Computed properties of Na2PbNP (P4/mmm)

This crystal was modelled from Li2PbNAs (P4/mmm; itself a randomly generated crystal) by replacing As by P, then replacing Li by Na.

Method
We optimised the atoms and lattice with plane-wave PBE in VASP, keeping the symmetry. We then ran r2SCAN (GPAW) on the result. For comparison we relaxed it with the machine-learned potential PET-OMat-S.

Computing times, on virtual CPUs of a shared server
Method | k-points | One run
PBE (VASP) | 9×9×8 | not given
r2SCAN (GPAW) | 9×9×8 | 3.2 min on 6 CPUs
PET-OMat-S | n/a | 1.1 s on 1 CPU
One run is the wall time to compute the 5-atom cell from scratch, at fixed geometry with those k-points, plus any analysis of its bands, orbitals and charges, which differs between methods.

A machine-learned potential finds that this structure, once disturbed, distorts and gains at least 98 meV per atom. The density of states is a broadened average over interpolated bands, and can be 20% or more from the value at the Fermi level itself. The formation energy's elemental references include orthorhombic P.

Properties
Property | Method and value
Formation energy (eV/atom) | PBE gives 0.318, PET-OMat-S gives 0.283
Volume per atom (Å³) | PBE gives 19.82, PET-OMat-S gives 19.97
Bulk modulus (GPa) | PET-OMat-S gives 39
Density of states at E_F (states/eV per atom) | PBE gives 1.08, r2SCAN gives 0.96
Highest phonon at Γ (cm⁻¹) | PBE gives 427, PET-OMat-S gives 431

It has no band gap in PBE, and the states at the Fermi level are mainly P p and N p.

Stability
At 0 K, PBE finds it unstable, with imaginary vibration at the zone centre (down to 109i cm⁻¹). In PBE it is unstable against its elements.

Structure
The crystal is tetragonal (P4/mmm). Its primitive cell in extended XYZ format, in Å:
5
Lattice="-4.6371 0 0 0 -4.6371 0 0 0 4.6082" pbc="T T T"
Na -2.319 0 0
Na 0 -2.319 0
N -2.319 -2.319 0
P 0 0 2.304
Pb -2.319 -2.319 2.304